Relaxed structures: I4/mmm In(001) on I41md NbAs(001)

9 cells of In(001) on 8 of NbAs(001), with [010] along [1-10]; the film is strained by −1.5% and −1.5% in the plane and +3.6% along its normal. The learned potential PET-MAD placed the film on the substrate, for up to three pairs of terminations. DFT then relaxed up to 6 Å on each side of the interface, with the rest of the substrate held and the rest of the film rigid, and the same atoms of each slab alone.

The interface (As32In45Nb32), relaxed in r2SCAN+rVV10:
109
Lattice="6.9071 6.9071 0 -6.9071 6.9071 0 0 0 35.84" pbc="T T F"
As -1.729 5.173 7.129
As 1.724 5.173 7.129
As -5.183 8.627 7.129
As -1.729 8.627 7.129
As 1.724 8.627 7.129
As 5.178 8.627 7.129
As -1.729 12.08 7.129
As 1.724 12.08 7.129
Nb 0 3.447 8.054
Nb -3.453 6.901 8.054
Nb 0 6.901 8.054
Nb 3.454 6.901 8.054
Nb -3.453 10.354 8.054
Nb 0 10.354 8.054
Nb 3.454 10.354 8.054
Nb 0 13.808 8.054
As 0.001 1.72 10.053
As -3.453 5.173 10.053
As 0.001 5.173 10.053
As 3.454 5.173 10.053
As -3.453 8.627 10.053
As 0.001 8.627 10.053
As 3.454 8.627 10.053
As 0.001 12.08 10.053
Nb -1.725 3.448 11.026
Nb 1.728 3.448 11.026
Nb -5.179 6.902 11.026
Nb -1.725 6.902 11.026
Nb 1.728 6.902 11.026
Nb 5.182 6.902 11.026
Nb -1.725 10.355 11.026
Nb 1.728 10.355 11.026
As 0.006 3.465 12.983
As 3.45 3.465 12.982
As -3.451 6.904 12.971
As 0.01 6.902 12.988
As 3.446 6.902 12.988
As 0.006 10.341 12.982
As 3.45 10.341 12.982
As -0.001 13.811 12.971
Nb -1.723 1.74 13.936
Nb 1.728 1.754 13.924
Nb -1.729 5.159 13.935
Nb -1.729 8.648 13.935
Nb -1.722 12.066 13.935
Nb 1.728 12.054 13.922
Nb 1.728 5.176 13.995
Nb 1.728 8.628 13.992
As -5.181 6.905 15.794
As -1.671 6.904 15.835
As 5.127 6.904 15.837
As -1.724 3.452 15.946
As -1.729 10.359 15.946
As 1.728 3.431 15.978
As 1.727 6.903 15.975
As 1.728 10.376 15.97
Nb -0.012 1.642 16.784
Nb -3.442 5.26 16.774
Nb -3.44 8.547 16.784
Nb -0.01 12.165 16.775
Nb -0.018 5.178 16.882
Nb 3.473 5.179 16.883
Nb -0.017 8.633 16.875
Nb 3.473 8.632 16.874
In -5.185 6.907 18.707
In -1.668 6.902 18.757
In 5.122 6.902 18.762
In -3.329 3.87 19.239
In 1.73 8.341 19.24
In -3.199 9.936 19.245
In -0.113 10.775 19.242
In -0.249 3.024 19.251
In 1.724 5.351 19.272
In -3.477 7.019 21.348
In -0.003 0.117 21.368
In -0.964 5.08 21.383
In 4.427 5.055 21.393
In -0.87 8.854 21.44
In 4.322 8.892 21.463
In 1.73 2.76 21.595
In 1.727 11.242 21.641
In 1.748 6.894 21.802
In -0.547 2.302 23.998
In -2.849 4.605 23.998
In 1.755 4.605 23.998
In -5.152 6.907 23.998
In -0.547 6.907 23.998
In 4.058 6.907 23.998
In -2.849 9.209 23.998
In 1.755 9.209 23.998
In -0.547 11.512 23.998
In 1.755 2.296 26.399
In -0.548 4.599 26.399
In 4.057 4.599 26.399
In -2.85 6.901 26.399
In 1.755 6.901 26.399
In 6.359 6.901 26.399
In -0.548 9.203 26.399
In 4.057 9.204 26.399
In 1.755 11.506 26.399
In -0.547 2.3 28.811
In -2.85 4.602 28.811
In 1.755 4.602 28.811
In -5.152 6.905 28.811
In -0.547 6.905 28.811
In 4.057 6.905 28.811
In -2.85 9.207 28.811
In 1.755 9.207 28.811
In -0.547 11.509 28.811

The strained slab of I4/mmm In(001) alone (In45), relaxed in r2SCAN+rVV10:
45
Lattice="6.9071 6.9071 0 -6.9071 6.9071 0 0 0 23.04" pbc="T T F"
In -0.548 2.315 6.467
In -2.85 4.617 6.467
In 1.755 4.617 6.467
In -5.152 6.92 6.467
In -0.548 6.92 6.467
In 4.057 6.92 6.467
In -2.85 9.222 6.467
In 1.755 9.222 6.467
In -0.548 11.524 6.467
In 1.755 2.315 9.022
In -0.547 4.617 9.022
In 4.058 4.617 9.022
In -2.85 6.919 9.022
In 1.755 6.919 9.022
In 6.36 6.92 9.022
In -0.547 9.222 9.022
In 4.058 9.222 9.022
In 1.755 11.524 9.022
In -0.546 2.315 11.519
In -2.848 4.617 11.519
In 1.756 4.617 11.519
In -5.151 6.92 11.519
In -0.546 6.92 11.519
In 4.059 6.92 11.519
In -2.848 9.222 11.519
In 1.756 9.222 11.519
In -0.546 11.524 11.519
In 1.756 2.309 13.92
In -0.547 4.611 13.92
In 4.058 4.611 13.92
In -2.849 6.914 13.92
In 1.756 6.914 13.92
In 6.36 6.914 13.92
In -0.547 9.216 13.92
In 4.058 9.216 13.92
In 1.756 11.518 13.92
In -0.546 2.313 16.332
In -2.849 4.615 16.332
In 1.756 4.615 16.332
In -5.151 6.917 16.332
In -0.546 6.917 16.332
In 4.058 6.918 16.332
In -2.849 9.22 16.332
In 1.756 9.22 16.332
In -0.546 11.522 16.332
